Relaxed crystal structures

BaSr(CN2)2 (P4/nbm), relaxed in r2SCAN:
{"group": "P4/nbm", "origin": 1, "cell": {"a": 5.895, "c": 6.956}, "sites": [["Sr", "2a", 0, 0, 0], ["Ba", "2b", 0, 0, 0.5], ["C", "4h", 0, 0.5, 0.2342], ["N", "8m", 0.1477, 0.6477, 0.2346]]}

NaBa2La(CN2)4 (P422), relaxed in r2SCAN:
{"group": "P422", "cell": {"a": 5.862, "c": 6.873}, "sites": [["La", "1a", 0, 0, 0], ["Na", "1c", 0.5, 0.5, 0], ["Ba", "1b", 0, 0, 0.5], ["Ba", "1d", 0.5, 0.5, 0.5], ["C", "4i", 0, 0.5, 0.2297], ["N", "8p", 0.1383, 0.6579, 0.2305]]}

Ba3CaBe4(CN2)2N4 (P4/nbm), relaxed in r2SCAN:
{"group": "P4/nbm", "origin": 1, "cell": {"a": 5.723, "c": 14.935}, "sites": [["Ca", "2a", 0, 0, 0], ["Ba", "2b", 0, 0, 0.5], ["Ba", "4g", 0, 0, 0.252], ["Be", "8m", 0.3733, 0.8733, 0.1085], ["N", "8m", 0.1674, 0.6674, 0.1101], ["C", "4h", 0, 0.5, 0.3758], ["N", "8m", 0.3484, 0.8484, 0.3759]]}

BaSrC4 (C2), relaxed in r2SCAN:
{"group": "C2", "cell": {"a": 7.266, "b": 4.697, "c": 7.863, "beta": 108.17}, "sites": [["Ba", "2a", 0, 0.19, 0], ["Sr", "2b", 0, 0.8163, 0.5], ["C", "4c", 0.2669, 0.1534, 0.7863], ["C", "4c", 0.2213, 0.3662, 0.6858]]}

Ba2Sr2Be2(CN2)3N2 (P4/mbm), relaxed in r2SCAN:
{"group": "P4/mbm", "cell": {"a": 5.793, "c": 14.411}, "sites": [["Sr", "4e", 0, 0, 0.1298], ["Ba", "4e", 0, 0, 0.3723], ["Be", "4g", 0.3736, 0.8736, 0], ["N", "4g", 0.1672, 0.6672, 0], ["C", "4f", 0, 0.5, 0.2427], ["N", "8k", 0.35, 0.85, 0.243], ["C", "2c", 0, 0.5, 0.5], ["N", "4h", 0.1499, 0.6499, 0.5]]}

KBa2Y(CN2)4 (P422), relaxed in r2SCAN:
{"group": "P422", "cell": {"a": 5.858, "c": 6.797}, "sites": [["Y", "1a", 0, 0, 0], ["K", "1c", 0.5, 0.5, 0], ["Ba", "1b", 0, 0, 0.5], ["Ba", "1d", 0.5, 0.5, 0.5], ["C", "4i", 0, 0.5, 0.2229], ["N", "8p", 0.1268, 0.6673, 0.224]]}

Ba2SrH4(CN2) (P4/mbm), relaxed in r2SCAN:
{"group": "P4/mbm", "cell": {"a": 6.057, "c": 9.706}, "sites": [["Ba", "4e", 0, 0, 0.1845], ["Sr", "2c", 0, 0.5, 0.5], ["H", "8k", 0.2536, 0.7536, 0.3507], ["C", "2d", 0, 0.5, 0], ["N", "4g", 0.1439, 0.6439, 0]]}

Ba4CaH4(CN2)3 (P4/mbm), relaxed in r2SCAN:
{"group": "P4/mbm", "cell": {"a": 5.998, "c": 16.703}, "sites": [["Ba", "4e", 0, 0, 0.1079], ["Ba", "4e", 0, 0, 0.3234], ["Ca", "2c", 0, 0.5, 0.5], ["H", "8k", 0.2356, 0.7356, 0.42], ["C", "2d", 0, 0.5, 0], ["N", "4g", 0.1452, 0.6452, 0], ["C", "4f", 0, 0.5, 0.2155], ["N", "8k", 0.3548, 0.8548, 0.2155]]}

Ba4SrH4(CN2)3 (P4/mbm), relaxed in HSEsol:
{"group": "P4/mbm", "cell": {"a": 5.972, "c": 16.708}, "sites": [["Ba", "4e", 0, 0, 0.1061], ["Ba", "4e", 0, 0, 0.3181], ["Sr", "2c", 0, 0.5, 0.5], ["H", "8k", 0.2471, 0.7471, 0.4141], ["C", "2d", 0, 0.5, 0], ["N", "4g", 0.1452, 0.6452, 0], ["C", "4f", 0, 0.5, 0.2118], ["N", "8k", 0.3548, 0.8548, 0.2119]]}

Ba4SrH4(CN2)3 (P4/mbm), relaxed in r2SCAN:
{"group": "P4/mbm", "cell": {"a": 6.043, "c": 16.898}, "sites": [["Ba", "4e", 0, 0, 0.1062], ["Ba", "4e", 0, 0, 0.3185], ["Sr", "2c", 0, 0.5, 0.5], ["H", "8k", 0.2465, 0.7465, 0.4142], ["C", "2d", 0, 0.5, 0], ["N", "4g", 0.1442, 0.6442, 0], ["C", "4f", 0, 0.5, 0.2121], ["N", "8k", 0.3558, 0.8558, 0.2121]]}

Ba4SrH4(CN2)3 (Pba2), relaxed in r2SCAN:
{"group": "Pba2", "cell": {"a": 6.031, "b": 6.032, "c": 16.938}, "sites": [["Ba", "2a", 0, 0, 0], ["C", "2b", 0, 0.5, 0.1078], ["N", "4c", 0.1448, 0.6445, 0.1076], ["Sr", "2a", 0, 0, 0.2039], ["H", "4c", 0.2504, 0.7577, 0.2886], ["Ba", "2b", 0, 0.5, 0.3838], ["C", "2a", 0, 0, 0.49], ["N", "4c", 0.1446, 0.1444, 0.49], ["Ba", "2b", 0, 0.5, 0.5959], ["H", "4c", 0.2454, 0.75, 0.6921], ["Ba", "2a", 0, 0, 0.7879], ["C", "2b", 0, 0.5, 0.8945], ["N", "4c", 0.3556, 0.8554, 0.8945]]}

Ba4SrH4(CN2)3 (R-3m), relaxed in r2SCAN:
{"group": "R-3m", "cell": {"a": 4.292, "c": 67.079}, "sites": [["Sr", "3a", 0, 0, 0], ["Ba", "6c", 0, 0, 0.2599], ["Ba", "6c", 0, 0, 0.1289], ["H", "6c", 0, 0, 0.0889], ["H", "6c", 0, 0, 0.2199], ["C", "6c", 0, 0, 0.369], ["C", "3b", 0, 0, 0.5], ["N", "6c", 0, 0, 0.3506], ["N", "6c", 0, 0, 0.3873], ["N", "6c", 0, 0, 0.4816]]}

Ba4SrH4(CN2)3 (R-3m), relaxed in HSEsol:
{"group": "R-3m", "cell": {"a": 4.246, "c": 66.459}, "sites": [["Sr", "3a", 0, 0, 0], ["Ba", "6c", 0, 0, 0.2598], ["Ba", "6c", 0, 0, 0.1289], ["H", "6c", 0, 0, 0.0891], ["H", "6c", 0, 0, 0.22], ["C", "6c", 0, 0, 0.3691], ["C", "3b", 0, 0, 0.5], ["N", "6c", 0, 0, 0.3506], ["N", "6c", 0, 0, 0.3875], ["N", "6c", 0, 0, 0.4816]]}

Ba4SrH4(CN2)3 (C2/m), relaxed in r2SCAN:
{"group": "C2/m", "cell": {"a": 7.432, "b": 4.293, "c": 22.475, "beta": 95.87}, "sites": [["Sr", "2a", 0, 0, 0], ["Ba", "4i", 0.7468, 0, 0.2202], ["Ba", "4i", 0.1317, 0, 0.3867], ["H", "4i", 0.0947, 0, 0.2667], ["H", "4i", 0.7839, 0, 0.3403], ["C", "4i", 0.3723, 0, 0.1068], ["C", "2d", 0, 0.5, 0.5], ["N", "4i", 0.3486, 0, 0.0517], ["N", "4i", 0.3961, 0, 0.1619], ["N", "4i", 0.4831, 0, 0.4449]]}
